Relaxed crystal structures

KLuSe2 (R-3m), relaxed in r2SCAN+rVV10:
{"group": "R-3m", "cell": {"a": 4.101, "c": 22.638}, "sites": [["K", "3a", 0, 0, 0], ["Lu", "3b", 0, 0, 0.5], ["Se", "6c", 0, 0, 0.2348]]}
